Relaxed structures from a DFT study of F at the Σ3 (112)[1-10] symmetric tilt grain boundary in fcc Ir

They can include metastable forms and reference structures, such as a clean host or a free molecule. Learned potentials proposed many of the starting structures, and made any amorphous part.

A periodic cell (1 F and 127 Ir atoms), relaxed in r2SCAN with the first 16 atoms held:
128
Lattice="5.4376 6.6597 0 -5.4376 6.6597 0 0 0 25.5687" pbc="T T T"
Ir -0.68 1.606 0.54
Ir -3.399 8.266 0.54
Ir -0.68 8.266 0.54
Ir 2.039 8.266 0.54
Ir -4.758 6.097 1.374
Ir -2.039 6.097 1.374
Ir 0.68 6.098 1.374
Ir 3.399 6.097 1.374
Ir -2.039 2.767 24.195
Ir 0.68 2.768 24.195
Ir -2.039 9.427 24.195
Ir 0.68 9.427 24.195
Ir -3.399 4.936 25.029
Ir -0.68 4.936 25.029
Ir 2.039 4.936 25.029
Ir -0.68 11.596 25.029
Ir -0.681 3.861 2.013
Ir 2.038 3.861 2.009
Ir -0.68 10.521 2.01
Ir 2.04 10.521 2.013
Ir 0.682 1.665 2.84
Ir -2.037 8.32 2.839
Ir 0.683 8.324 2.841
Ir 3.401 8.318 2.841
Ir -3.404 6.096 3.707
Ir -0.676 6.097 3.708
Ir 2.04 6.095 3.697
Ir 4.754 6.094 3.697
Ir -2.04 3.875 4.397
Ir 0.68 3.878 4.394
Ir -2.04 10.539 4.399
Ir 0.678 10.537 4.394
Ir -0.682 1.665 5.219
Ir -3.399 8.33 5.213
Ir -0.682 8.33 5.213
Ir 2.039 8.325 5.22
Ir -4.757 6.113 6.027
Ir -2.041 6.124 6.041
Ir 0.675 6.113 6.028
Ir 3.397 6.113 6.047
Ir -0.68 3.881 6.749
Ir -0.686 10.542 6.75
Ir 2.037 10.541 6.75
Ir 2.043 3.882 6.75
Ir 0.676 1.665 7.565
Ir -2.04 8.329 7.572
Ir 0.679 8.325 7.565
Ir 3.397 8.313 7.584
Ir -3.407 6.113 8.38
Ir -0.676 6.113 8.38
Ir 2.046 6.107 8.414
Ir 4.747 6.106 8.413
Ir -2.042 3.894 9.086
Ir 0.695 3.913 9.094
Ir -2.042 10.585 9.105
Ir 0.66 10.573 9.094
Ir -0.672 1.679 9.911
Ir -3.402 8.323 9.928
Ir -0.687 8.324 9.927
Ir 2.022 8.337 9.912
Ir -4.748 6.127 10.761
Ir -2.042 6.121 10.77
Ir 0.664 6.128 10.761
Ir -0.684 3.883 11.415
Ir 2.024 3.864 11.406
Ir -0.672 10.524 11.406
Ir 2.036 10.543 11.415
F 3.392 6.363 11.648
Ir 0.676 1.716 12.228
Ir -2.042 8.383 12.231
Ir 0.677 8.377 12.229
Ir 3.396 8.389 12.205
Ir 3.394 5.008 13.323
Ir -2.044 5.057 13.326
Ir 0.685 5.059 13.307
Ir 0.665 11.719 13.307
Ir -3.404 7.222 14.154
Ir -0.682 7.222 14.154
Ir 2.037 7.232 14.168
Ir 4.753 7.232 14.168
Ir -2.042 2.803 14.779
Ir 0.673 2.799 14.779
Ir -2.042 9.475 14.78
Ir 0.681 9.459 14.779
Ir -3.403 4.999 15.622
Ir -0.685 5 15.622
Ir 2.028 4.993 15.63
Ir -0.678 11.653 15.63
Ir -4.757 7.225 16.482
Ir -2.041 7.227 16.474
Ir 0.674 7.224 16.482
Ir 3.397 7.225 16.482
Ir -0.683 2.784 17.174
Ir 2.037 2.781 17.178
Ir -0.682 9.441 17.177
Ir 2.038 9.444 17.174
Ir -2.041 4.991 18
Ir 0.679 4.994 17.996
Ir 3.397 4.995 17.998
Ir 0.676 11.654 17.996
Ir -3.4 7.208 18.815
Ir -0.682 7.207 18.815
Ir 2.035 7.207 18.819
Ir 4.757 7.206 18.819
Ir -2.04 2.782 19.529
Ir 0.677 2.784 19.529
Ir -2.041 9.442 19.53
Ir 0.679 9.444 19.529
Ir -3.4 4.996 20.35
Ir -0.682 4.996 20.35
Ir 2.037 4.996 20.352
Ir -0.682 11.655 20.351
Ir -4.759 7.207 21.171
Ir -2.04 7.207 21.17
Ir 0.678 7.207 21.172
Ir 3.397 7.208 21.172
Ir -0.681 2.763 21.868
Ir 2.038 2.764 21.869
Ir -0.681 9.424 21.869
Ir 2.037 9.423 21.868
Ir -2.038 4.993 22.727
Ir 0.679 4.992 22.726
Ir 3.399 4.991 22.726
Ir 0.681 11.652 22.726
Ir -3.399 7.191 23.559
Ir -0.681 7.191 23.558
Ir 2.039 7.191 23.557
Ir 4.758 7.191 23.557

A periodic cell (1 F and 127 Ir atoms), relaxed in r2SCAN with the first 16 atoms held:
128
Lattice="5.4376 6.6597 0 -5.4376 6.6597 0 0 0 25.5687" pbc="T T T"
Ir -0.68 1.606 0.54
Ir -3.399 8.266 0.54
Ir -0.68 8.266 0.54
Ir 2.039 8.266 0.54
Ir -4.758 6.097 1.374
Ir -2.039 6.097 1.374
Ir 0.68 6.098 1.374
Ir 3.399 6.097 1.374
Ir -2.039 2.767 24.195
Ir 0.68 2.768 24.195
Ir -2.039 9.427 24.195
Ir 0.68 9.427 24.195
Ir -3.399 4.936 25.029
Ir -0.68 4.936 25.029
Ir 2.039 4.936 25.029
Ir -0.68 11.596 25.029
Ir -0.679 3.859 2.013
Ir 2.04 3.86 2.013
Ir -0.681 10.521 2.013
Ir 2.039 10.519 2.014
Ir 0.681 1.662 2.843
Ir -2.037 8.325 2.843
Ir 0.683 8.321 2.843
Ir 3.401 8.324 2.842
Ir -3.399 6.094 3.696
Ir -0.68 6.094 3.696
Ir 2.041 6.097 3.696
Ir 4.755 6.097 3.696
Ir -2.039 3.876 4.397
Ir 0.68 3.88 4.396
Ir -2.039 10.539 4.396
Ir 0.679 10.54 4.396
Ir -0.675 1.667 5.23
Ir -3.397 8.326 5.213
Ir -0.682 8.327 5.214
Ir 2.034 8.326 5.229
Ir -4.761 6.111 6.032
Ir -2.04 6.113 6.031
Ir 0.682 6.111 6.032
Ir 3.398 6.107 6.032
Ir -0.681 3.881 6.748
Ir 2.04 10.54 6.748
Ir 2.041 3.876 6.755
Ir -0.683 10.535 6.753
Ir 0.676 1.662 7.566
Ir -2.04 8.328 7.566
Ir 0.681 8.323 7.567
Ir 3.398 8.337 7.567
Ir -3.405 6.118 8.374
Ir -0.675 6.118 8.373
Ir 2.042 6.115 8.387
Ir 4.753 6.115 8.388
Ir -2.039 3.931 9.104
Ir 0.687 3.895 9.087
Ir -2.04 10.541 9.122
Ir 0.671 10.554 9.085
Ir -0.688 1.676 9.934
Ir -3.424 8.331 9.93
Ir -0.657 8.332 9.927
Ir 2.043 8.336 9.934
Ir -2.039 6.133 10.692
Ir -4.753 6.142 10.776
Ir 0.674 6.142 10.775
Ir 3.398 6.12 10.771
Ir -0.676 3.895 11.413
Ir 2.038 3.864 11.419
Ir -0.682 10.524 11.416
Ir 2.03 10.555 11.411
Ir 0.631 1.741 12.234
Ir 0.73 8.403 12.232
Ir 3.397 8.38 12.249
F -2.017 7.571 12.329
Ir -2.045 4.992 13.344
Ir 3.394 5.002 13.318
Ir 0.674 5.053 13.321
Ir 0.676 11.713 13.321
Ir -3.423 7.248 14.171
Ir -0.67 7.249 14.163
Ir 2.038 7.204 14.152
Ir 4.75 7.204 14.151
Ir -2.043 2.782 14.818
Ir 0.682 2.795 14.773
Ir 0.669 9.454 14.773
Ir -2.044 9.448 14.882
Ir -3.404 4.985 15.633
Ir -0.686 4.986 15.633
Ir 2.032 4.989 15.625
Ir -0.684 11.647 15.625
Ir 0.654 7.22 16.447
Ir -4.743 7.22 16.453
Ir -2.043 7.231 16.479
Ir 3.394 7.224 16.475
Ir -0.681 2.78 17.183
Ir 2.032 2.785 17.196
Ir -0.681 9.443 17.196
Ir 2.033 9.439 17.183
Ir -2.042 4.989 18.003
Ir 0.677 4.994 18.005
Ir 3.395 4.996 18
Ir 0.676 11.654 18.006
Ir -3.403 7.203 18.817
Ir -0.682 7.202 18.817
Ir 2.034 7.208 18.804
Ir 4.756 7.208 18.805
Ir -2.042 2.776 19.535
Ir 0.676 2.782 19.533
Ir -2.042 9.441 19.539
Ir 0.678 9.442 19.532
Ir -3.402 4.993 20.353
Ir -0.682 4.993 20.353
Ir 2.039 4.999 20.353
Ir -0.685 11.658 20.353
Ir -4.759 7.208 21.164
Ir -2.041 7.207 21.171
Ir 0.678 7.208 21.164
Ir 3.397 7.206 21.178
Ir -0.682 2.762 21.874
Ir 2.037 2.763 21.87
Ir -0.681 9.423 21.87
Ir 2.038 9.422 21.873
Ir -2.039 4.993 22.726
Ir 0.68 4.993 22.727
Ir 3.399 4.991 22.727
Ir 0.68 11.652 22.727
Ir -3.401 7.191 23.556
Ir -0.679 7.191 23.557
Ir 2.04 7.191 23.555
Ir 4.755 7.191 23.555

A periodic cell (1 F and 127 Ir atoms), relaxed in r2SCAN with the first 16 atoms held:
128
Lattice="5.4376 6.6597 0 -5.4376 6.6597 0 0 0 25.5687" pbc="T T T"
Ir -0.68 1.606 0.54
Ir -3.399 8.266 0.54
Ir -0.68 8.266 0.54
Ir 2.039 8.266 0.54
Ir -4.758 6.097 1.374
Ir -2.039 6.097 1.374
Ir 0.68 6.098 1.374
Ir 3.399 6.097 1.374
Ir -2.039 2.767 24.195
Ir 0.68 2.768 24.195
Ir -2.039 9.427 24.195
Ir 0.68 9.427 24.195
Ir -3.399 4.936 25.029
Ir -0.68 4.936 25.029
Ir 2.039 4.936 25.029
Ir -0.68 11.596 25.029
Ir -0.68 3.861 2.019
Ir 2.04 3.86 2.019
Ir -0.68 10.52 2.012
Ir 2.037 10.52 2.019
Ir 0.681 1.662 2.846
Ir -2.037 8.32 2.843
Ir 0.681 8.32 2.843
Ir 3.4 8.322 2.847
Ir -3.402 6.093 3.699
Ir -0.681 6.088 3.697
Ir 2.039 6.094 3.7
Ir 4.757 6.087 3.701
Ir -2.048 3.876 4.413
Ir 0.686 3.877 4.414
Ir -2.039 10.531 4.4
Ir 0.677 10.531 4.4
Ir -0.681 1.662 5.221
Ir -3.4 8.321 5.219
Ir -0.682 8.323 5.228
Ir 2.037 8.321 5.22
Ir -4.761 6.104 6.04
Ir -2.042 6.11 6.033
Ir 0.679 6.11 6.034
Ir 3.397 6.103 6.04
Ir -0.682 3.885 6.761
Ir 2.04 3.872 6.761
Ir -0.681 10.533 6.775
Ir 2.035 10.532 6.761
Ir 0.678 1.658 7.566
Ir -2.036 8.323 7.573
Ir 0.672 8.323 7.572
Ir 3.396 8.318 7.566
Ir -3.404 6.102 8.393
Ir -0.682 6.105 8.39
Ir 2.04 6.102 8.394
Ir 4.755 6.08 8.421
Ir -2.045 3.89 9.085
Ir 0.681 3.89 9.084
Ir 0.665 10.538 9.15
Ir -2.029 10.537 9.151
Ir -0.685 1.649 9.94
Ir -3.378 8.328 9.945
Ir 2.01 8.327 9.946
Ir -0.684 8.338 9.954
Ir -4.749 6.134 10.735
Ir 3.385 6.134 10.735
Ir -2.042 6.121 10.77
Ir 0.677 6.122 10.768
Ir -0.683 3.881 11.412
Ir 1.984 3.863 11.397
Ir 2.086 10.523 11.397
Ir 0.675 1.711 12.241
Ir -2.055 8.373 12.224
Ir 0.689 8.373 12.224
Ir 3.398 8.371 12.241
F -0.683 10.684 12.242
Ir -2.033 5.061 13.32
Ir 0.664 5.062 13.32
Ir 3.292 5.071 13.283
Ir 0.777 11.731 13.284
Ir -0.683 7.241 14.134
Ir 4.754 7.214 14.138
Ir -3.404 7.214 14.152
Ir 2.038 7.214 14.152
Ir -2.043 2.796 14.792
Ir 0.679 2.796 14.791
Ir -2.048 9.466 14.784
Ir 0.682 9.466 14.786
Ir -3.397 4.994 15.625
Ir -0.684 5.001 15.621
Ir 2.03 4.994 15.625
Ir -0.684 11.661 15.591
Ir -4.761 7.224 16.466
Ir -2.04 7.236 16.475
Ir 0.676 7.236 16.475
Ir 3.397 7.224 16.466
Ir -0.682 2.782 17.178
Ir 2.032 2.784 17.181
Ir -0.683 9.448 17.163
Ir 2.042 9.443 17.181
Ir -2.04 4.998 17.99
Ir 0.677 4.998 17.99
Ir 3.398 4.996 17.988
Ir 0.677 11.655 17.988
Ir -3.402 7.21 18.812
Ir -0.682 7.207 18.814
Ir 2.038 7.21 18.812
Ir 4.756 7.206 18.811
Ir -2.04 2.784 19.53
Ir 0.678 2.784 19.53
Ir -2.04 9.444 19.528
Ir 0.677 9.444 19.528
Ir -3.402 4.996 20.345
Ir -0.681 4.998 20.349
Ir 2.039 4.996 20.345
Ir -0.682 11.655 20.344
Ir -4.758 7.208 21.167
Ir -2.041 7.208 21.166
Ir 0.679 7.208 21.165
Ir 3.397 7.208 21.167
Ir -0.681 2.764 21.867
Ir 2.038 2.765 21.868
Ir -0.681 9.423 21.868
Ir 2.038 9.424 21.868
Ir -2.04 4.993 22.725
Ir 0.681 4.993 22.725
Ir 3.399 4.993 22.724
Ir 0.68 11.653 22.724
Ir -3.401 7.191 23.554
Ir -0.68 7.191 23.557
Ir 2.04 7.191 23.555
Ir 4.757 7.191 23.555

A periodic cell (1 F and 128 Ir atoms), relaxed in r2SCAN with the first 16 atoms held:
129
Lattice="5.4376 6.6597 0 -5.4376 6.6597 0 0 0 25.5687" pbc="T T T"
Ir -0.68 1.606 0.54
Ir -3.399 8.266 0.54
Ir -0.68 8.266 0.54
Ir 2.039 8.266 0.54
Ir -4.758 6.097 1.374
Ir -2.039 6.097 1.374
Ir 0.68 6.098 1.374
Ir 3.399 6.097 1.374
Ir -2.039 2.767 24.195
Ir 0.68 2.768 24.195
Ir -2.039 9.427 24.195
Ir 0.68 9.427 24.195
Ir -3.399 4.936 25.029
Ir -0.68 4.936 25.029
Ir 2.039 4.936 25.029
Ir -0.68 11.596 25.029
Ir -0.68 3.859 1.996
Ir 2.039 3.859 1.996
Ir -0.68 10.518 1.994
Ir 2.038 10.518 1.994
Ir 0.682 1.665 2.83
Ir -2.036 8.323 2.828
Ir 0.682 8.323 2.828
Ir 3.4 8.322 2.828
Ir -3.401 6.093 3.682
Ir -0.68 6.091 3.683
Ir 2.037 6.091 3.683
Ir 4.757 6.093 3.682
Ir -2.044 3.876 4.372
Ir 0.679 3.877 4.374
Ir -2.036 10.536 4.372
Ir 0.679 10.535 4.365
Ir -0.681 1.665 5.193
Ir -3.4 8.325 5.192
Ir -0.678 8.324 5.19
Ir 2.035 8.324 5.191
Ir -4.759 6.107 6.007
Ir -2.041 6.111 6.004
Ir 0.678 6.109 6.007
Ir 3.398 6.111 6.004
Ir -0.686 3.876 6.715
Ir 2.042 3.876 6.714
Ir -0.678 10.532 6.723
Ir 2.034 10.532 6.723
Ir 0.679 1.664 7.535
Ir -2.034 8.318 7.527
Ir 0.678 8.312 7.534
Ir 3.39 8.318 7.528
Ir -3.4 6.1 8.344
Ir -0.686 6.114 8.349
Ir 2.041 6.114 8.349
Ir 4.756 6.1 8.344
Ir -2.049 3.886 9.039
Ir 0.678 3.9 9.039
Ir -2.033 10.545 9.038
Ir 0.678 10.536 9.058
Ir -0.697 1.661 9.873
Ir -3.391 8.321 9.872
Ir -0.686 8.332 9.915
Ir 2.036 8.331 9.915
Ir -4.76 6.085 10.693
Ir -2.045 6.125 10.745
Ir 0.677 6.142 10.688
Ir 3.399 6.126 10.745
Ir -0.721 3.923 11.3
Ir 2.076 3.923 11.298
Ir 2.033 10.55 11.406
Ir -0.681 10.551 11.406
Ir 0.677 1.501 12.103
Ir -2.067 8.386 12.223
Ir 0.677 8.372 12.233
Ir 3.422 8.385 12.222
Ir 0.675 5.352 13.217
F 0.678 3.262 13.298
Ir -2.026 5.088 13.314
Ir 3.375 5.088 13.314
Ir 0.675 11.738 13.322
Ir -3.416 7.262 14.177
Ir -0.722 7.29 14.192
Ir 2.075 7.29 14.191
Ir 4.77 7.263 14.178
Ir -2.034 2.836 14.824
Ir -2.05 9.498 14.824
Ir 0.677 9.499 14.805
Ir 0.676 2.712 15.168
Ir -3.396 5.01 15.636
Ir -0.674 5.036 15.633
Ir 2.026 5.037 15.633
Ir -0.69 11.671 15.636
Ir -4.76 7.202 16.546
Ir -2.035 7.249 16.506
Ir 0.677 7.247 16.502
Ir 3.39 7.249 16.506
Ir -0.679 9.465 17.214
Ir 2.033 9.463 17.214
Ir -0.716 2.802 17.282
Ir 2.07 2.8 17.281
Ir -2.041 5.011 18.02
Ir 0.678 5.019 18.021
Ir 3.396 5.011 18.02
Ir 0.678 11.66 18.022
Ir -0.68 7.221 18.844
Ir 2.035 7.22 18.844
Ir -3.397 7.217 18.855
Ir 4.754 7.217 18.855
Ir -2.057 2.793 19.583
Ir 0.678 2.801 19.571
Ir 0.678 9.443 19.564
Ir -2.024 9.453 19.582
Ir -3.4 5.002 20.365
Ir -0.682 5.006 20.373
Ir 2.038 5.006 20.374
Ir -0.682 11.662 20.365
Ir -4.759 7.215 21.198
Ir -2.039 7.216 21.19
Ir 0.679 7.214 21.192
Ir 3.397 7.216 21.19
Ir -0.683 2.77 21.888
Ir 2.04 2.77 21.888
Ir -0.674 9.429 21.898
Ir 2.031 9.428 21.898
Ir -2.038 4.998 22.737
Ir 0.68 5 22.738
Ir 3.399 4.998 22.736
Ir 0.68 11.659 22.737
Ir -3.399 7.192 23.571
Ir -0.68 7.191 23.573
Ir 2.039 7.191 23.573
Ir 4.757 7.192 23.57

A periodic cell (1 F and 127 Ir atoms), relaxed in r2SCAN with the first 16 atoms held:
128
Lattice="5.4376 6.6597 0 -5.4376 6.6597 0 0 0 25.5687" pbc="T T T"
Ir -0.68 1.606 0.54
Ir -3.399 8.266 0.54
Ir -0.68 8.266 0.54
Ir 2.039 8.266 0.54
Ir -4.758 6.097 1.374
Ir -2.039 6.097 1.374
Ir 0.68 6.098 1.374
Ir 3.399 6.097 1.374
Ir -2.039 2.767 24.195
Ir 0.68 2.768 24.195
Ir -2.039 9.427 24.195
Ir 0.68 9.427 24.195
Ir -3.399 4.936 25.029
Ir -0.68 4.936 25.029
Ir 2.039 4.936 25.029
Ir -0.68 11.596 25.029
Ir -0.681 3.861 2.026
Ir 2.039 3.862 2.009
Ir -0.681 10.521 2.009
Ir 2.039 10.52 2.026
Ir 0.678 1.665 2.84
Ir -2.037 8.324 2.842
Ir 0.684 8.324 2.841
Ir 3.4 8.313 2.846
Ir -3.398 6.099 3.696
Ir -0.683 6.099 3.696
Ir 2.04 6.099 3.704
Ir 4.754 6.099 3.703
Ir -2.041 3.885 4.388
Ir 0.682 3.879 4.41
Ir -2.041 10.541 4.395
Ir 0.674 10.54 4.412
Ir -0.685 1.668 5.223
Ir -3.4 8.329 5.211
Ir -0.682 8.329 5.212
Ir 2.04 8.328 5.223
Ir -4.76 6.125 6.039
Ir 0.678 6.126 6.04
Ir -2.041 6.148 6.055
Ir 3.396 6.097 6.068
Ir -0.695 3.886 6.745
Ir 1.982 3.89 6.714
Ir 2.051 10.546 6.745
Ir -0.627 10.55 6.716
Ir 0.691 1.686 7.579
Ir -2.042 8.3 7.571
Ir 0.664 8.347 7.58
Ir 3.396 8.318 7.573
Ir -3.408 6.116 8.391
Ir -0.675 6.116 8.391
Ir 2.033 6.122 8.402
Ir 4.761 6.123 8.402
F -2.035 10.31 8.637
Ir -2.04 3.897 9.087
Ir 0.64 3.908 9.092
Ir 0.717 10.569 9.093
Ir -0.685 1.666 9.949
Ir 2.035 8.326 9.949
Ir -3.416 8.302 9.963
Ir -0.671 8.3 9.964
Ir 3.396 6.112 10.749
Ir -4.773 6.124 10.761
Ir -2.042 6.129 10.78
Ir 0.689 6.123 10.76
Ir -0.681 3.878 11.414
Ir 2.052 3.904 11.361
Ir 2.034 10.538 11.415
Ir -0.699 10.563 11.36
Ir 0.676 1.726 12.243
Ir -2.042 8.407 12.228
Ir 0.678 8.384 12.243
Ir 3.395 8.376 12.24
Ir -2.044 5.046 13.317
Ir 0.684 5.035 13.304
Ir 3.394 5.047 13.294
Ir 0.665 11.693 13.305
Ir -3.406 7.205 14.141
Ir -0.679 7.206 14.14
Ir 2.038 7.212 14.151
Ir 4.753 7.212 14.15
Ir -2.042 2.788 14.784
Ir 0.678 2.788 14.792
Ir -2.042 9.445 14.784
Ir 0.675 9.447 14.793
Ir -3.405 4.985 15.613
Ir -0.681 4.986 15.613
Ir 2.037 4.984 15.614
Ir -0.686 11.643 15.614
Ir -4.758 7.217 16.471
Ir -2.042 7.216 16.47
Ir 0.676 7.216 16.471
Ir 3.396 7.215 16.472
Ir -0.683 2.774 17.174
Ir 2.037 2.772 17.174
Ir -0.684 9.432 17.174
Ir 2.037 9.434 17.175
Ir -2.04 4.987 17.992
Ir 0.68 4.987 17.991
Ir 3.397 4.986 17.993
Ir 0.677 11.646 17.991
Ir -3.401 7.199 18.812
Ir -0.682 7.199 18.812
Ir 2.037 7.2 18.811
Ir 4.755 7.2 18.811
Ir -2.041 2.777 19.528
Ir 0.678 2.776 19.529
Ir -2.041 9.436 19.528
Ir 0.678 9.436 19.529
Ir -3.401 4.99 20.345
Ir -0.681 4.99 20.345
Ir 2.038 4.99 20.348
Ir -0.682 11.65 20.348
Ir -4.759 7.203 21.166
Ir -2.041 7.202 21.167
Ir 0.678 7.203 21.167
Ir 3.397 7.203 21.167
Ir -0.681 2.76 21.868
Ir 2.038 2.759 21.868
Ir -0.681 9.419 21.868
Ir 2.038 9.419 21.868
Ir -2.039 4.989 22.725
Ir 0.681 4.991 22.723
Ir 3.399 4.99 22.724
Ir 0.681 11.65 22.723
Ir -3.4 7.19 23.555
Ir -0.68 7.19 23.556
Ir 2.039 7.19 23.555
Ir 4.757 7.189 23.555

A periodic cell (1 F and 127 Ir atoms), relaxed in r2SCAN with the first 16 atoms held:
128
Lattice="5.4376 6.6597 0 -5.4376 6.6597 0 0 0 25.5687" pbc="T T T"
Ir -0.68 1.606 0.54
Ir -3.399 8.266 0.54
Ir -0.68 8.266 0.54
Ir 2.039 8.266 0.54
Ir -4.758 6.097 1.374
Ir -2.039 6.097 1.374
Ir 0.68 6.098 1.374
Ir 3.399 6.097 1.374
Ir -2.039 2.767 24.195
Ir 0.68 2.768 24.195
Ir -2.039 9.427 24.195
Ir 0.68 9.427 24.195
Ir -3.399 4.936 25.029
Ir -0.68 4.936 25.029
Ir 2.039 4.936 25.029
Ir -0.68 11.596 25.029
Ir -0.68 3.858 2.003
Ir 2.039 3.861 2.013
Ir -0.68 10.518 2.008
Ir 2.038 10.521 2.013
Ir 0.686 1.663 2.849
Ir -2.038 8.319 2.839
Ir 0.682 8.32 2.84
Ir 3.396 8.322 2.848
Ir -3.401 6.095 3.697
Ir -0.681 6.093 3.701
Ir 2.039 6.095 3.697
Ir 4.757 6.097 3.7
Ir -2.041 3.881 4.392
Ir 0.679 3.881 4.393
Ir -2.037 10.537 4.394
Ir 0.676 10.537 4.394
Ir -0.681 1.676 5.219
Ir -3.4 8.325 5.217
Ir -0.68 8.325 5.224
Ir 2.039 8.324 5.217
Ir -4.76 6.11 6.036
Ir -2.035 6.115 6.033
Ir 0.673 6.116 6.034
Ir 3.396 6.11 6.036
Ir 2.034 3.877 6.742
Ir 2.042 10.536 6.741
Ir -0.681 3.88 6.75
Ir -0.682 10.528 6.773
Ir 0.681 1.663 7.561
Ir -2.059 8.312 7.556
Ir 0.696 8.313 7.556
Ir 3.394 8.323 7.561
Ir -3.379 6.107 8.4
Ir 2.017 6.107 8.401
Ir 4.756 6.109 8.396
Ir -0.682 6.16 8.435
Ir -2.026 3.895 9.084
Ir 0.661 3.896 9.085
Ir -2.098 10.587 9.063
Ir 0.734 10.587 9.062
Ir -0.685 1.669 9.936
Ir -3.439 8.297 9.936
Ir 2.067 8.298 9.936
F -0.692 8.86 9.915
Ir -4.768 6.112 10.777
Ir -2.049 6.143 10.77
Ir 0.682 6.143 10.768
Ir 3.403 6.113 10.777
Ir -0.683 3.893 11.407
Ir 2.051 3.86 11.403
Ir 2.021 10.521 11.403
Ir -0.682 10.458 11.485
Ir 0.669 1.709 12.246
Ir -2.059 8.342 12.219
Ir 0.693 8.342 12.219
Ir 3.403 8.368 12.246
Ir -2.041 5.052 13.314
Ir 0.672 5.053 13.314
Ir 3.396 5.053 13.312
Ir 0.672 11.713 13.312
Ir -0.683 7.224 14.142
Ir -3.393 7.228 14.153
Ir 2.025 7.228 14.153
Ir 4.754 7.219 14.162
Ir -2.045 2.8 14.796
Ir 0.679 2.8 14.796
Ir -2.039 9.466 14.803
Ir 0.674 9.465 14.803
Ir -3.406 5.003 15.612
Ir -0.685 4.999 15.621
Ir 2.037 5.003 15.613
Ir -0.684 11.663 15.625
Ir -4.76 7.229 16.479
Ir -2.042 7.231 16.477
Ir 0.677 7.23 16.478
Ir 3.395 7.229 16.478
Ir -0.683 2.785 17.179
Ir 2.035 2.789 17.18
Ir -0.683 9.445 17.179
Ir 2.038 9.448 17.18
Ir -2.04 4.997 17.997
Ir 0.676 4.998 17.997
Ir 3.395 4.998 17.998
Ir 0.679 11.658 17.998
Ir -3.4 7.21 18.816
Ir -0.683 7.208 18.818
Ir 2.036 7.209 18.817
Ir 4.755 7.21 18.82
Ir -2.041 2.786 19.53
Ir 0.678 2.785 19.531
Ir -2.04 9.445 19.53
Ir 0.677 9.445 19.53
Ir -3.401 4.997 20.35
Ir 2.037 4.997 20.35
Ir -0.682 4.997 20.351
Ir -0.682 11.657 20.35
Ir -4.759 7.209 21.17
Ir -2.041 7.209 21.172
Ir 0.679 7.209 21.171
Ir 3.396 7.209 21.171
Ir -0.682 2.765 21.87
Ir 2.037 2.765 21.87
Ir -0.681 9.425 21.87
Ir 2.038 9.425 21.87
Ir -2.038 4.993 22.726
Ir 0.68 4.994 22.726
Ir 3.399 4.994 22.726
Ir 0.68 11.653 22.726
Ir -3.399 7.192 23.556
Ir -0.681 7.191 23.558
Ir 2.038 7.191 23.557
Ir 4.757 7.191 23.557
